Relaxed surfaces of Ga2Si2O7 (C2/c)

Miller indices refer to the conventional cell with roughly a = 7.0 Å, b = 7.9 Å, c = 9.6 Å, beta = 111.5°. A slab's termination, or an adsorbate's site, needn't be the most stable one. Unless it was free, the lattice is the bulk crystal's, which may come from another functional.

A (100) slab (16 Ga, 56 O and 16 Si atoms), relaxed in r2SCAN+rVV10:
88
Lattice="7.9071 0 0 0 9.5357 0 0 0 28.4124" pbc="T T F"
O 3.276 4.482 7.42
O 4.636 9.25 7.42
O 2.243 1.902 7.454
O 5.669 6.669 7.454
Ga 3.469 0.789 8.197
Ga 4.443 5.556 8.197
Si 2.809 3.192 8.253
Si 5.103 7.96 8.253
O 4.224 2.489 8.866
O 3.688 7.257 8.866
O 1.833 3.61 9.487
O 6.079 8.377 9.487
O 3.214 0.492 10.071
O 4.698 5.26 10.071
O 0.626 0.858 10.62
O 7.286 5.625 10.62
Ga 4.471 2.062 10.688
Ga 3.441 6.83 10.688
O 6.117 3.182 10.76
O 1.795 7.95 10.76
Si 1.938 0.037 11.003
Si 5.974 4.804 11.003
Si 2.043 3.9 11.069
Si 5.869 8.668 11.069
O 5.741 0.772 11.244
O 2.171 5.539 11.244
Ga 7.362 1.952 11.443
Ga 0.55 6.72 11.443
O 3.311 3.092 11.636
O 4.601 7.859 11.636
O 0.711 3.417 11.903
O 7.201 8.185 11.903
O 2.397 0.247 12.544
O 5.515 5.015 12.544
O 7.221 1.871 13.343
O 0.691 6.639 13.343
O 4.65 2.153 13.829
Ga 0.547 3.324 13.829
O 3.262 6.921 13.829
Ga 7.365 8.092 13.829
O 2.1 4.515 13.996
O 5.812 9.283 13.996
Si 2.003 0.45 14.098
Si 5.91 5.218 14.098
Si 5.956 1.362 14.265
Si 1.956 6.13 14.265
O 1.858 2.065 14.367
O 6.054 6.833 14.367
Ga 3.411 3.256 14.535
O 7.216 4.427 14.535
Ga 4.501 8.024 14.535
O 0.696 9.195 14.535
O 4.645 4.709 15.021
O 3.267 9.477 15.021
O 6.351 1.566 15.819
O 1.562 6.333 15.819
O 3.248 3.164 16.461
O 4.664 7.931 16.461
O 0.648 3.489 16.728
O 7.264 8.256 16.728
Ga 4.504 4.628 16.921
Ga 3.409 9.396 16.921
O 1.787 1.041 17.12
O 6.125 5.809 17.12
Si 1.915 2.68 17.295
Si 5.997 7.448 17.295
Si 5.891 1.776 17.361
Si 2.021 6.544 17.361
O 5.749 3.398 17.604
O 2.163 8.166 17.604
O 4.579 0.955 17.743
Ga 7.394 4.518 17.676
O 3.333 5.723 17.743
Ga 0.518 9.286 17.676
O 7.168 1.321 18.292
O 0.744 6.089 18.292
O 2.126 2.971 18.877
O 5.786 7.739 18.877
O 7.642 4.092 19.497
O 0.27 8.859 19.497
Si 1.15 3.388 20.111
Si 6.762 8.156 20.111
Ga 7.422 1.024 20.166
Ga 0.49 5.792 20.166
O 0.683 2.098 20.944
O 1.716 4.679 20.91
O 7.229 6.866 20.944
O 6.197 9.446 20.91

A (11-1) slab (12 Ga, 42 O and 12 Si atoms), relaxed in r2SCAN+rVV10:
66
Lattice="5.2431 0 0 -2.1223 9.1377 0 0 0 28.1086" pbc="T T F"
O 2.864 0.93 7.072
O 1.664 5.63 7.066
O -0.614 3.149 7.247
O -1.624 7.693 7.256
Ga 0.856 4.124 7.742
Ga -0.13 8.632 7.831
Si 3.539 2.139 7.935
Si 2.521 6.707 7.949
O 2.248 3.046 8.559
O 1.313 7.586 8.785
O 3.354 5.843 9.038
O 4.318 1.428 9.184
O 1.512 0.115 9.469
O 0.485 4.679 9.541
Si 0.242 0.847 10.115
Si -0.916 5.287 10.184
Ga 1.832 3.609 10.473
Ga 1.041 7.818 10.736
O 3.519 4.128 10.942
O 0.832 2.098 10.996
O -0.475 6.596 11.079
O 2.654 8.855 11.073
O 2.101 6.599 11.89
O 0.051 8.806 12.059
O 0.934 4.276 12.158
Ga -1.56 7.703 12.24
O 3.633 1.877 12.462
Ga -0.015 2.71 12.674
Si 1.608 5.503 13.022
Si 2.63 0.834 13.126
O 1.261 1.593 13.632
O 2.955 4.914 13.7
O -1.775 7.95 14.029
O 0.615 6.171 14.079
O 3.251 0.07 14.409
O -0.298 3.391 14.477
Si 3.576 4.149 14.982
Si 2.476 8.618 15.087
Ga 0.978 2.274 15.434
O 2.574 3.107 15.647
Ga 0.4 6.418 15.869
O 0.029 0.707 15.951
O -1.21 5.315 16.05
O 1.983 7.522 16.219
O 1.429 5.266 17.035
O -0.684 7.525 17.029
O 0.131 2.885 17.112
O 2.687 0.856 17.167
Ga 3.043 6.303 17.373
Ga 4.374 1.374 17.636
Si -0.243 8.834 17.924
Si 0.721 4.136 17.994
O 0.478 0.304 18.568
O -0.549 4.868 18.639
O 1.888 3.556 18.925
O 0.729 8.278 19.071
O 2.77 6.534 19.323
O 3.959 1.938 19.549
Si 2.667 2.845 20.173
Si 1.562 7.414 20.16
Ga -1.03 5.489 20.278
Ga 0.107 0.86 20.367
O 1.577 1.834 20.862
O 0.464 6.428 20.852
O 3.342 4.053 21.036
O 2.42 8.491 21.043
